Relaxed structures: Pmmn CrSBr(001) on F-43m InP(110)

3 cells of CrSBr(001) on 2 of InP(110), with [110] along [001]; the film is strained by +1.3% and −3.6% in the plane and +1.3% along its normal. The learned potential PET-MAD placed the film on the substrate, for up to three pairs of terminations. DFT then relaxed up to 6 Å on each side of the interface, with the rest of the substrate held and the rest of the film rigid, and the same atoms of each slab alone.

The interface (18 Br, 18 Cr, 22 In, 22 P and 18 S atoms), relaxed in r2SCAN+rVV10:
98
Lattice="0 5.886 0 -8.3241 0 0 0 0 60.48" pbc="T T F"
P -6.245 4.235 7.172
P -2.083 4.235 7.172
In -4.165 5.468 7.833
In -0.003 5.468 7.833
In -6.24 2.93 9.393
In -2.079 2.93 9.393
P -8.322 1.466 9.493
P -4.16 1.466 9.493
P -6.242 4.383 11.527
P -2.08 4.383 11.527
In -8.322 5.865 11.586
In -4.16 5.865 11.586
P -4.162 1.472 13.633
P 0 1.472 13.633
In -6.243 2.943 13.633
In -2.081 2.943 13.633
In -4.162 0 15.714
In 0 0 15.714
P -6.243 4.415 15.714
P -2.081 4.415 15.714
P -4.162 1.472 17.795
P 0 1.472 17.795
In -6.243 2.943 17.795
In -2.081 2.943 17.795
In -4.162 0 19.876
In 0 0 19.876
P -6.243 4.415 19.876
P -2.081 4.415 19.876
P -4.162 1.472 21.957
P 0 1.472 21.957
In -6.243 2.943 21.957
In -2.081 2.943 21.957
In -4.168 5.868 24.013
In -0.011 5.868 24.013
P -6.252 4.391 24.054
P -2.089 4.386 24.059
P -4.184 1.476 26.099
P -0.023 1.473 26.103
In -6.268 2.945 26.192
In -2.101 2.95 26.207
In -4.205 5.482 27.775
In -0.031 5.482 27.784
P -6.28 4.221 28.408
P -2.117 4.249 28.418
Br -7.032 0.238 31.49
Br -1.479 2.185 31.492
Br -4.257 4.148 31.504
Cr -0.097 1.211 33.317
Cr -2.866 3.173 33.319
Cr -5.642 5.129 33.321
S -4.256 1.209 33.709
S -7.031 3.172 33.709
S -1.48 5.133 33.709
S -7.03 0.229 34.957
S -1.481 2.19 34.958
S -4.255 4.152 34.96
Cr -2.869 0.228 35.349
Cr -5.643 2.19 35.349
Cr -0.093 4.153 35.35
Br -4.256 1.209 37.166
Br -7.03 3.171 37.166
Br -1.481 5.133 37.166
Br -7.03 0.228 39.599
Br -1.481 2.19 39.599
Br -4.256 4.152 39.599
Cr -0.094 1.209 41.399
Cr -2.868 3.171 41.399
Cr -5.643 5.133 41.399
S -4.256 1.209 41.809
S -7.03 3.171 41.809
S -1.481 5.133 41.809
S -7.03 0.228 43.032
S -1.481 2.19 43.032
S -4.256 4.152 43.032
Cr -2.868 0.228 43.442
Cr -5.643 2.19 43.442
Cr -0.094 4.152 43.442
Br -4.256 1.209 45.242
Br -7.03 3.171 45.242
Br -1.481 5.133 45.242
Br -7.03 0.228 47.675
Br -1.481 2.19 47.675
Br -4.256 4.152 47.675
Cr -0.094 1.209 49.475
Cr -2.868 3.171 49.475
Cr -5.643 5.133 49.475
S -4.256 1.209 49.885
S -7.03 3.171 49.885
S -1.481 5.133 49.885
S -7.03 0.228 51.109
S -1.481 2.19 51.109
S -4.256 4.152 51.109
Cr -2.868 0.228 51.518
Cr -5.643 2.19 51.518
Cr -0.094 4.152 51.518
Br -4.256 1.209 53.318
Br -7.03 3.171 53.318
Br -1.481 5.133 53.318

The strained slab of Pmmn CrSBr(001) alone (18 Br, 18 Cr and 18 S atoms), relaxed in r2SCAN+rVV10:
54
Lattice="0 5.886 0 -8.3241 0 0 0 0 35.84" pbc="T T F"
Br -7.032 0.227 7.005
Br -1.483 2.189 7.005
Br -4.257 4.151 7.005
Cr -0.095 1.209 8.824
Cr -2.869 3.171 8.824
Cr -5.644 5.133 8.824
S -4.257 1.209 9.216
S -7.031 3.171 9.216
S -1.482 5.133 9.216
S -7.031 0.227 10.465
S -1.482 2.189 10.465
S -4.257 4.151 10.465
Cr -2.869 0.228 10.853
Cr -5.644 2.189 10.853
Cr -0.095 4.152 10.853
Br -4.256 1.21 12.665
Br -7.03 3.172 12.665
Br -1.481 5.134 12.665
Br -7.03 0.229 15.098
Br -1.481 2.191 15.098
Br -4.256 4.153 15.098
Cr -0.094 1.21 16.899
Cr -2.868 3.172 16.899
Cr -5.643 5.134 16.899
S -4.256 1.21 17.308
S -7.03 3.172 17.308
S -1.481 5.134 17.308
S -7.03 0.229 18.532
S -1.481 2.191 18.532
S -4.256 4.153 18.532
Cr -2.868 0.229 18.941
Cr -5.643 2.191 18.941
Cr -0.094 4.153 18.941
Br -4.256 1.21 20.742
Br -7.03 3.172 20.742
Br -1.481 5.134 20.742
Br -7.03 0.229 23.175
Br -1.481 2.191 23.175
Br -4.256 4.153 23.175
Cr -0.094 1.21 24.975
Cr -2.868 3.172 24.975
Cr -5.643 5.134 24.975
S -4.256 1.21 25.384
S -7.03 3.172 25.384
S -1.481 5.134 25.384
S -7.03 0.229 26.608
S -1.481 2.191 26.608
S -4.256 4.153 26.608
Cr -2.868 0.229 27.018
Cr -5.643 2.191 27.018
Cr -0.094 4.153 27.018
Br -4.256 1.21 28.818
Br -7.03 3.172 28.818
Br -1.481 5.134 28.818
